Relaxed point defects in Al2Ge2O7 (C2/c)

Each is one defect in a periodic cell, named by the atoms that it adds and removes. Nearby atoms may have rearranged, and its site needn't be the most stable one. Unless it was free, the lattice is the bulk crystal's, which may come from another functional.

One interstitial Ar atom (Al16ArGe16O56), loosely relaxed in r2SCAN:
89
Lattice="-3.7431 0 -9.1062 7.1591 -7.7425 0.0108 -7.1591 -7.7425 -0.0108" pbc="T T T"
Ar -7.342 -7.721 -9.093
Al -1.506 -11.036 -8.908
Al 2.04 -7.136 -8.875
Al -1.41 -3.177 -8.913
Al -4.852 -7.124 -8.812
O -6.872 -10.801 -8.255
O -3.154 -6.925 -8.334
O -3.422 -14.847 -8.178
O -2.648 -12.122 -8.194
O 0.179 -10.968 -8.218
O 0.889 -8.17 -8.072
O -2.476 -4.24 -8.059
O -2.153 -9.512 -7.963
O -2.146 -1.689 -7.996
O -5.673 -5.653 -7.902
O 1.464 -5.579 -7.922
O -5.262 -8.372 -7.635
Ge -2.643 -13.551 -7.237
Ge 0.927 -9.675 -7.225
Ge -2.51 -5.734 -7.21
Ge -6.004 -9.826 -7.041
O -4.631 -2.574 -6.881
O -8.191 -6.37 -6.792
O -0.993 -6.437 -6.703
O -4.543 -10.668 -6.544
Ge -3.043 -1.933 -6.476
Ge -3.053 -9.708 -6.434
Ge 0.589 -5.762 -6.386
Ge -6.6 -5.733 -6.37
O -3.527 -5.611 -5.751
O -3.548 -13.374 -5.724
O 0.017 -9.452 -5.714
O -7.124 -9.431 -5.709
O -3.02 -8.219 -5.569
O 0.503 -4.239 -5.583
O 0.567 -11.979 -5.531
O -2.221 -10.952 -5.46
O 4.115 -8.24 -5.512
O 1.341 -7.027 -5.407
O -2.282 -3.183 -5.443
O -5.878 -6.96 -5.327
Al -4.152 -7.159 -4.796
Al -0.587 -10.985 -4.706
Al 3.021 -7.155 -4.724
Al -0.611 -3.218 -4.729
Al -3.162 -12.215 -4.393
Al 0.389 -8.302 -4.369
Al -3.135 -4.496 -4.374
Al -6.756 -8.297 -4.318
O -5.029 -8.496 -3.79
O 2.07 -8.435 -3.688
O -1.467 -4.529 -3.657
O -1.527 -12.251 -3.643
O -4.306 -11.212 -3.566
O -0.7 -7.212 -3.581
O -7.888 -7.238 -3.544
O -4.247 -3.483 -3.508
O -0.208 -9.821 -3.378
O -3.782 -6.026 -3.405
O 3.386 -6.005 -3.378
O -0.221 -2.103 -3.353
Ge -0.689 -13.492 -2.667
Ge -4.304 -9.715 -2.74
Ge 2.821 -9.696 -2.704
O 0.794 -12.521 -2.564
Ge -0.706 -5.779 -2.625
O 4.403 -9.02 -2.388
O -2.722 -9.068 -2.3
O 0.879 -5.14 -2.208
Ge -4.906 -5.625 -2.078
Ge -1.109 -9.642 -1.863
Ge 2.483 -5.781 -1.863
Ge -1.238 -1.978 -1.893
O -5.657 -7.079 -1.494
O 1.946 -9.877 -1.168
O -5.235 -9.8 -1.212
O -1.593 -13.684 -1.139
O -1.611 -6.026 -1.109
O 2.526 -7.286 -1.017
O -1.273 -3.473 -1.043
O -1.104 -11.071 -0.906
O -0.322 -8.347 -0.927
O -4.038 -4.655 -0.857
O 3.231 -4.487 -0.873
O -0.594 -0.786 -0.77
Al -6.054 -8.327 -0.308
Al -2.244 -12.162 -0.193
Al 1.373 -8.317 -0.217
Al -2.341 -4.535 -0.189

One interstitial Ar atom (Al16ArGe16O56, charge +2), loosely relaxed in r2SCAN:
89
Lattice="-3.7431 0 -9.1062 7.1591 -7.7425 0.0108 -7.1591 -7.7425 -0.0108" pbc="T T T"
Al 2.151 -7.077 -8.874
Al -4.788 -6.883 -8.919
Al -1.42 -3.235 -8.919
Al -1.448 -10.961 -8.834
Ar -6.558 -8.21 -8.264
O -6.877 -10.955 -8.236
O 0.254 -10.829 -8.18
O -3.356 -14.801 -8.135
O -2.56 -12.048 -8.085
O -2.461 -4.367 -8.125
O -3.29 -7.026 -8.026
O -5.637 -5.564 -7.902
O 1.549 -5.509 -7.925
O -2.054 -1.729 -7.93
O -1.973 -9.423 -7.803
O 1.011 -7.966 -7.838
Ge -2.574 -13.512 -7.187
Ge 0.97 -9.582 -7.13
Ge -2.559 -5.719 -7.078
O -4.499 -10.114 -7.031
O -4.585 -2.507 -6.891
O -8.131 -6.377 -6.796
Ge -6.086 -10.656 -6.693
O -1.062 -6.488 -6.574
Ge 0.607 -6.047 -6.53
Ge -6.57 -5.687 -6.358
Ge -3.004 -1.908 -6.417
Ge -2.944 -9.608 -6.324
O -3.511 -13.349 -5.681
O -7.069 -9.591 -5.669
O -3.596 -5.557 -5.653
O 0.481 -4.333 -5.714
O 0.059 -9.426 -5.612
O -5.851 -7.057 -5.482
O 0.576 -11.991 -5.426
O -2.244 -10.93 -5.393
O -3.064 -8.185 -5.392
O 4.155 -8.236 -5.426
O -2.273 -3.212 -5.435
O 1.369 -7.008 -5.288
Al -4.206 -7.116 -4.671
Al 3.077 -7.115 -4.655
Al -0.582 -10.963 -4.62
Al -0.656 -3.272 -4.641
Al -6.812 -8.284 -4.413
Al -3.204 -12.166 -4.333
Al -3.202 -4.451 -4.288
Al 0.463 -8.312 -4.238
O -4.692 -11.197 -4.025
O -1.472 -4.55 -3.653
O -1.52 -12.227 -3.593
O -5.197 -8.353 -3.612
O -7.951 -7.24 -3.642
O 2.129 -8.317 -3.514
O -0.71 -7.278 -3.509
O -4.272 -3.333 -3.528
O -0.107 -9.839 -3.263
O -3.796 -5.974 -3.316
O 3.411 -5.945 -3.311
O -0.225 -2.106 -3.32
Ge -4.705 -9.885 -2.867
O -2.927 -9.836 -2.867
Ge -0.747 -13.543 -2.685
Ge -0.703 -5.801 -2.652
Ge 2.856 -9.639 -2.58
O 0.846 -12.908 -2.308
O 0.878 -5.174 -2.212
O 4.42 -8.978 -2.134
O -2.513 -8.847 -1.842
Ge -4.744 -5.77 -1.817
Ge 2.476 -5.797 -1.808
Ge -1.16 -1.909 -1.813
Ge -0.908 -9.641 -1.692
O -1.663 -13.718 -1.161
O -5.324 -9.87 -1.198
O 1.918 -9.789 -1.065
O -1.642 -5.913 -1.144
O 3.244 -4.401 -1.001
O -0.981 -11.136 -0.859
O -4.785 -7.207 -0.875
O -1.125 -3.378 -0.929
O -3.968 -4.48 -0.849
O -0.432 -0.63 -0.818
O -0.254 -8.288 -0.72
O 2.533 -7.136 -0.728
Al -2.246 -12.164 -0.281
Al -5.907 -8.321 -0.178
Al -2.294 -4.384 -0.154
Al 1.421 -8.262 -0.023

One interstitial Ar atom (Al16ArGe16O56, charge +4, atomic moments summing to 1.7 μB), loosely relaxed in r2SCAN:
89
Lattice="-3.7431 0 -9.1062 7.1591 -7.7425 0.0108 -7.1591 -7.7425 -0.0108" pbc="T T T"
Al 2.099 -7.17 -8.96
Al -1.473 -3.283 -8.985
Al -1.47 -11.025 -8.934
Al -4.847 -6.985 -8.94
Ar -6.805 -8.269 -8.626
O -2.674 -12.115 -8.282
O -3.39 -14.874 -8.213
O -6.923 -11.036 -8.239
O -3.252 -7.078 -8.186
O -2.564 -4.376 -8.196
O 0.185 -11.049 -8.117
O 0.966 -8.215 -8.14
O -5.64 -5.612 -7.978
O 1.507 -5.615 -7.985
O -2.124 -1.783 -8.016
O -2.011 -9.497 -7.935
Ge -2.665 -13.536 -7.297
Ge 0.957 -9.687 -7.234
Ge -2.55 -5.772 -7.208
O -4.443 -10.308 -7.033
O -8.175 -6.33 -6.946
O -4.626 -2.622 -6.862
Ge -6.099 -10.606 -6.75
O -5.125 -7.818 -6.653
O -1.025 -6.452 -6.687
Ge 0.605 -5.922 -6.503
Ge -6.675 -5.552 -6.54
Ge -3.042 -1.967 -6.499
Ge -2.878 -9.727 -6.411
O -3.559 -13.378 -5.774
O -7.068 -9.564 -5.701
O 0.06 -9.515 -5.705
O -5.81 -7.077 -5.729
O -3.53 -5.706 -5.72
O 0.57 -4.281 -5.675
O -2.144 -11.095 -5.568
O 4.156 -8.26 -5.537
O -2.279 -3.258 -5.518
O -2.838 -8.358 -5.366
O 1.34 -7.071 -5.423
O 0.66 -12.147 -5.294
Al 3.039 -7.171 -4.752
Al -0.54 -11.011 -4.688
Al -3.946 -7.227 -4.668
Al -0.689 -3.292 -4.674
Al -3.135 -12.244 -4.409
Al 0.423 -8.355 -4.357
Al -3.206 -4.497 -4.396
Al -6.78 -8.465 -4.287
O -4.303 -11.071 -3.84
O -5.068 -8.4 -3.762
O -7.711 -7.114 -3.813
O 2.105 -8.399 -3.673
O -1.493 -4.591 -3.723
O -1.515 -12.209 -3.6
O -4.271 -3.407 -3.586
O -0.701 -7.316 -3.54
O -0.165 -9.855 -3.351
O -3.79 -5.997 -3.383
O 3.406 -5.997 -3.418
O -0.285 -2.141 -3.351
Ge -4.305 -9.714 -2.771
Ge -0.704 -13.515 -2.721
Ge 2.827 -9.678 -2.686
Ge -0.696 -5.817 -2.71
O 0.879 -5.1 -2.417
O 0.823 -12.755 -2.291
O -2.743 -9.028 -2.339
O 4.394 -8.977 -2.299
Ge -1.148 -9.631 -1.898
Ge 2.427 -5.797 -1.948
Ge -4.786 -5.736 -1.932
Ge -1.236 -1.938 -1.85
O -5.238 -9.865 -1.259
O -1.655 -13.753 -1.229
O 1.91 -9.859 -1.172
O -1.605 -5.955 -1.189
O -4.94 -7.227 -1.09
O -1.187 -11.097 -0.971
O 2.367 -7.224 -0.985
O 3.194 -4.493 -1.005
O -0.438 -0.641 -0.963
O -3.969 -4.531 -0.918
O -1.175 -3.37 -0.925
O -0.435 -8.415 -0.785
Al -2.302 -12.258 -0.309
Al -5.948 -8.379 -0.278
Al 1.329 -8.37 -0.189
Al -2.301 -4.459 -0.233

One interstitial Ar atom (Al16ArGe16O56, charge -2), loosely relaxed in r2SCAN:
89
Lattice="-3.7431 0 -9.1062 7.1591 -7.7425 0.0108 -7.1591 -7.7425 -0.0108" pbc="T T T"
Al -1.506 -11.063 -8.91
Al 2.162 -7.226 -8.829
Al -1.353 -3.374 -8.833
Al -4.828 -6.958 -8.742
O 0.191 -10.901 -8.338
O -3.106 -6.99 -8.298
O -3.285 -14.956 -8.18
O -2.576 -12.19 -8.154
O -2.671 -4.318 -8.191
O 0.921 -8.221 -8.117
O -5.541 -5.389 -7.971
O -2.051 -1.792 -7.986
O -2.123 -9.546 -7.946
O 1.71 -5.712 -7.862
O 0.085 -3.839 -7.844
Ge -6.166 -9.504 -7.384
Ge -2.499 -13.655 -7.241
Ge 0.942 -9.712 -7.245
O -5.48 -7.612 -7.202
Ge -2.505 -5.728 -7.209
O -8.059 -6.549 -6.906
O -4.605 -2.56 -6.86
O -4.636 -10.334 -6.693
O -0.954 -6.331 -6.682
Ge -6.408 -5.971 -6.473
Ge -2.982 -1.98 -6.484
Ge -3.054 -9.697 -6.398
Ge 0.644 -5.611 -6.434
O -3.456 -13.449 -5.759
O -3.547 -5.633 -5.752
O 0.446 -12.114 -5.741
O 0.022 -9.525 -5.729
O -7.083 -9.436 -5.691
O 4.154 -8.295 -5.509
O -2.934 -8.191 -5.542
O 1.319 -7.056 -5.484
O -2.209 -3.261 -5.5
O -2.258 -10.967 -5.411
O 0.728 -4.399 -5.21
O -5.925 -6.797 -4.939
Al -0.554 -11.104 -4.754
Al -4.156 -7.202 -4.777
Al 2.986 -7.215 -4.807
Al -0.488 -3.226 -4.799
Al -3.133 -12.307 -4.407
Al 0.396 -8.332 -4.425
Al -3.1 -4.531 -4.383
Al -6.726 -8.358 -4.298
O -4.981 -8.606 -3.803
O 2.073 -8.523 -3.776
O -1.484 -12.404 -3.707
O -1.447 -4.575 -3.714
O -4.244 -11.338 -3.509
O -0.603 -7.298 -3.471
O -4.219 -3.497 -3.543
O -0.199 -9.921 -3.37
O -7.923 -7.444 -3.379
O -3.725 -6.068 -3.38
O 3.384 -6.109 -3.436
O -0.163 -2.171 -3.347
Ge -0.692 -13.612 -2.656
Ge -4.254 -9.814 -2.743
Ge 2.797 -9.724 -2.705
Ge -0.657 -5.768 -2.671
O 0.778 -12.609 -2.528
O -2.668 -9.107 -2.447
O 4.357 -9.008 -2.344
O 0.904 -5.108 -2.226
Ge -4.898 -5.698 -2.085
Ge -1.23 -1.922 -1.957
Ge 2.467 -5.847 -1.936
Ge -1.124 -9.709 -1.845
O -5.634 -7.165 -1.508
O -5.087 -9.889 -1.158
O 1.861 -9.942 -1.196
O 2.379 -7.392 -1.155
O -1.308 -3.451 -1.188
O -1.562 -13.793 -1.104
O -1.526 -5.981 -1.137
O -1.282 -11.142 -0.897
O -4.043 -4.673 -0.896
O 3.251 -4.634 -0.916
O -0.449 -8.457 -0.737
O -0.507 -0.879 -0.734
Al -5.948 -8.439 -0.304
Ar -3.44 -7.585 -0.282
Al -2.326 -4.465 -0.271
Al 1.311 -8.381 -0.204
Al -2.274 -12.32 -0.082

One interstitial Ar atom (Al16ArGe16O56, charge -1, atomic moments summing to 0.7 μB), loosely relaxed in r2SCAN:
89
Lattice="-3.7431 0 -9.1062 7.1591 -7.7425 0.0108 -7.1591 -7.7425 -0.0108" pbc="T T T"
Al -1.49 -11.07 -8.899
Al -1.401 -3.293 -8.907
Al 2.106 -7.191 -8.843
Al -4.824 -7.023 -8.763
O 0.213 -10.917 -8.319
O -3.102 -6.97 -8.322
O -3.349 -14.913 -8.179
O -2.573 -12.174 -8.129
O -6.976 -11.135 -8.088
O 0.92 -8.201 -8.065
O -2.601 -4.284 -8.133
O -2.09 -1.747 -8.011
O -2.111 -9.545 -7.942
O 1.575 -5.655 -7.878
O -5.561 -5.479 -7.94
Ge -6.1 -9.568 -7.274
O -5.444 -7.811 -7.303
Ge -2.532 -13.644 -7.232
Ge 0.946 -9.71 -7.226
Ge -2.5 -5.734 -7.211
O -8.082 -6.545 -6.909
O -4.609 -2.577 -6.838
O -4.605 -10.431 -6.715
O -0.95 -6.35 -6.706
Ge -2.986 -1.986 -6.49
Ge -3.047 -9.709 -6.411
Ge -6.483 -5.895 -6.449
Ge 0.665 -5.759 -6.357
O -3.533 -5.64 -5.753
O -3.471 -13.457 -5.736
O 0.431 -12.068 -5.718
O -7.077 -9.456 -5.7
O 0.014 -9.515 -5.719
O -2.957 -8.205 -5.56
O 4.184 -8.305 -5.506
O -2.211 -3.258 -5.493
O -2.275 -10.966 -5.406
O 1.366 -7.114 -5.433
O 0.683 -4.371 -5.351
O -5.905 -6.83 -5.05
Al -4.144 -7.199 -4.78
Al 3.044 -7.244 -4.751
Al -0.511 -3.251 -4.782
Al -0.585 -11.076 -4.736
Al -3.148 -12.301 -4.39
Al 0.416 -8.377 -4.375
Al -3.089 -4.54 -4.384
Al -6.741 -8.343 -4.308
O -4.998 -8.577 -3.808
O -1.501 -12.363 -3.683
O 2.101 -8.538 -3.735
O -1.429 -4.585 -3.703
O -4.293 -11.33 -3.532
O -0.612 -7.297 -3.501
O -4.205 -3.528 -3.519
O -0.182 -9.909 -3.369
O -7.916 -7.382 -3.432
O -3.722 -6.077 -3.383
O 3.4 -6.103 -3.401
O -0.184 -2.158 -3.36
Ge -4.282 -9.805 -2.765
Ge -0.687 -13.578 -2.654
Ge 2.82 -9.756 -2.684
Ge -0.665 -5.795 -2.651
O 0.796 -12.591 -2.576
O -2.68 -9.144 -2.442
O 4.382 -9.047 -2.336
O 0.907 -5.154 -2.216
Ge -4.889 -5.673 -2.091
Ge -1.113 -9.705 -1.86
Ge 2.481 -5.866 -1.898
Ge -1.217 -1.971 -1.93
O -5.647 -7.121 -1.495
O 1.879 -9.954 -1.182
O -5.166 -9.861 -1.207
O -1.57 -13.751 -1.109
O 2.441 -7.406 -1.114
O -1.553 -6.016 -1.126
O -1.254 -3.492 -1.138
O -1.192 -11.144 -0.923
O -4.031 -4.685 -0.875
O 3.227 -4.623 -0.874
O -0.419 -8.454 -0.771
O -0.549 -0.849 -0.748
Al -6.001 -8.39 -0.312
Al 1.336 -8.385 -0.202
Ar -3.472 -7.698 -0.245
Al -2.317 -4.497 -0.244
Al -2.269 -12.243 -0.12

One interstitial Ar atom (Al16ArGe16O56, charge +1, atomic moments summing to 0.8 μB), loosely relaxed in r2SCAN:
89
Lattice="-3.7431 0 -9.1062 7.1591 -7.7425 0.0108 -7.1591 -7.7425 -0.0108" pbc="T T T"
Al 2.115 -7.13 -8.889
Al -4.806 -6.937 -8.896
Al -1.46 -10.968 -8.81
Al -1.337 -3.212 -8.849
Ar -6.641 -8.202 -8.316
O -3.376 -14.803 -8.156
O -6.805 -10.956 -8.175
O -2.63 -12.021 -8.082
O 0.223 -10.953 -8.11
O -3.269 -6.992 -8.066
O -2.418 -4.314 -8.057
O 1.012 -8.167 -8.017
O -5.639 -5.602 -7.888
O 1.493 -5.616 -7.926
O -2.059 -1.707 -7.912
O -1.909 -9.397 -7.803
Ge -2.611 -13.506 -7.206
Ge 0.971 -9.658 -7.139
Ge -2.52 -5.72 -7.084
O -4.53 -9.458 -7.043
O -1.031 -6.597 -6.76
O -8.153 -6.349 -6.826
O -4.589 -2.566 -6.811
Ge -5.804 -10.696 -6.639
Ge 0.561 -5.971 -6.46
Ge -6.584 -5.698 -6.351
Ge -3.01 -1.908 -6.406
Ge -2.914 -9.469 -6.323
O -3.534 -13.346 -5.693
O -6.986 -9.65 -5.663
O 0.043 -9.455 -5.627
O -3.544 -5.547 -5.65
O 0.321 -4.43 -5.613
O 4.154 -8.211 -5.453
O -5.821 -7.052 -5.486
O 0.538 -12.013 -5.403
O -2.307 -10.884 -5.415
O 1.377 -7.093 -5.387
O -2.289 -3.168 -5.373
O -2.879 -8.107 -5.271
Al -4.165 -7.114 -4.674
Al 3.052 -7.121 -4.677
Al -0.641 -3.257 -4.654
Al -0.632 -10.959 -4.641
Al -3.241 -12.15 -4.359
Al -6.776 -8.317 -4.445
Al 0.454 -8.325 -4.269
Al -3.201 -4.43 -4.274
O -4.722 -11.215 -3.98
O -7.919 -7.244 -3.689
O -1.559 -12.239 -3.624
O -5.162 -8.364 -3.631
O -1.505 -4.49 -3.573
O 2.12 -8.339 -3.543
O -0.638 -7.202 -3.543
O -4.314 -3.356 -3.505
O -0.142 -9.833 -3.278
O -3.808 -5.96 -3.32
O 3.366 -5.939 -3.333
O -0.181 -2.123 -3.294
Ge -4.715 -9.888 -2.842
O -2.934 -9.876 -2.845
Ge -0.774 -13.556 -2.71
Ge 2.85 -9.643 -2.585
Ge -0.698 -5.761 -2.63
O 0.812 -12.89 -2.339
O 4.438 -8.998 -2.207
O 0.865 -5.126 -2.133
O -2.495 -8.844 -1.873
Ge -4.784 -5.756 -1.843
Ge 2.473 -5.769 -1.805
Ge -1.158 -1.932 -1.814
Ge -0.906 -9.662 -1.683
O -1.663 -13.73 -1.17
O -5.285 -9.871 -1.157
O 1.931 -9.801 -1.06
O -1.644 -5.941 -1.128
O 3.261 -4.412 -0.959
O -0.977 -11.16 -0.858
O -4.83 -7.204 -0.92
O -1.175 -3.368 -0.874
O -0.414 -0.633 -0.864
O 2.533 -7.168 -0.809
O -3.999 -4.502 -0.838
O -0.244 -8.306 -0.723
Al -2.236 -12.179 -0.219
Al -5.915 -8.326 -0.182
Al -2.321 -4.434 -0.141
Al 1.442 -8.255 -0.027

One interstitial Ar atom (Al16ArGe16O56, charge +3, atomic moments summing to 0.9 μB), loosely relaxed in r2SCAN:
89
Lattice="-3.7431 0 -9.1062 7.1591 -7.7425 0.0108 -7.1591 -7.7425 -0.0108" pbc="T T T"
Al 2.146 -7.076 -8.874
Al -4.789 -6.863 -8.907
Al -1.431 -3.235 -8.908
Al -1.448 -10.957 -8.835
Ar -6.559 -8.22 -8.319
O -6.888 -10.961 -8.234
O 0.258 -10.809 -8.202
O -3.356 -14.782 -8.144
O -2.57 -12.023 -8.071
O -2.477 -4.378 -8.149
O -3.296 -7.034 -8.004
O -5.636 -5.553 -7.913
O 1.548 -5.506 -7.923
O -2.056 -1.727 -7.924
O -1.968 -9.412 -7.8
O 1.01 -7.952 -7.822
Ge -2.578 -13.497 -7.189
Ge 0.974 -9.575 -7.133
Ge -2.557 -5.708 -7.078
O -4.514 -10.078 -7.014
O -4.586 -2.507 -6.887
O -8.135 -6.376 -6.816
Ge -6.097 -10.642 -6.7
O -1.063 -6.467 -6.552
Ge 0.613 -6.041 -6.526
Ge -6.576 -5.683 -6.38
Ge -3.006 -1.908 -6.408
Ge -2.943 -9.608 -6.323
O -3.519 -13.348 -5.683
O -7.088 -9.589 -5.666
O -3.596 -5.561 -5.655
O 0.512 -4.319 -5.703
O 0.052 -9.425 -5.618
O -5.847 -7.062 -5.523
O 0.584 -12.004 -5.43
O -2.248 -10.932 -5.386
O 4.157 -8.234 -5.423
O -2.269 -3.214 -5.428
O -3.053 -8.232 -5.308
O 1.355 -6.99 -5.264
Al -4.209 -7.1 -4.691
Al 3.077 -7.116 -4.653
Al -0.576 -10.978 -4.648
Al -0.649 -3.282 -4.636
Al -6.829 -8.247 -4.464
Al -3.191 -12.183 -4.334
Al 0.47 -8.306 -4.253
Al -3.202 -4.453 -4.287
O -4.652 -11.186 -3.982
O -7.969 -7.24 -3.657
O -1.463 -4.574 -3.669
O -1.52 -12.207 -3.573
O -5.228 -8.319 -3.627
O 2.131 -8.318 -3.512
O -4.277 -3.343 -3.523
O -0.728 -7.345 -3.44
O -0.066 -9.869 -3.287
O -3.802 -5.977 -3.319
O 3.424 -5.949 -3.311
O -0.141 -2.136 -3.288
Ge -4.888 -9.873 -2.884
O -2.971 -9.737 -2.855
Ge -0.757 -13.55 -2.686
Ge -0.704 -5.818 -2.655
Ge 2.855 -9.645 -2.584
O 0.829 -12.905 -2.291
O 0.885 -5.189 -2.251
O 4.426 -9.007 -2.128
O -2.452 -8.95 -1.91
Ge -4.754 -5.767 -1.822
Ge 2.481 -5.793 -1.814
Ge -1.145 -1.92 -1.805
Ge -0.694 -9.697 -1.669
O -1.675 -13.719 -1.163
O -5.32 -9.857 -1.182
O -1.648 -5.926 -1.151
O 1.856 -9.793 -1.086
O 3.241 -4.38 -1.02
O -4.78 -7.225 -0.905
O -1.106 -3.399 -0.942
O -0.994 -11.133 -0.823
O -3.979 -4.479 -0.847
O -0.434 -0.631 -0.812
O -0.253 -8.28 -0.71
O 2.539 -7.123 -0.72
Al -2.265 -12.181 -0.271
Al -5.912 -8.299 -0.155
Al -2.298 -4.378 -0.166
Al 1.431 -8.233 0.003
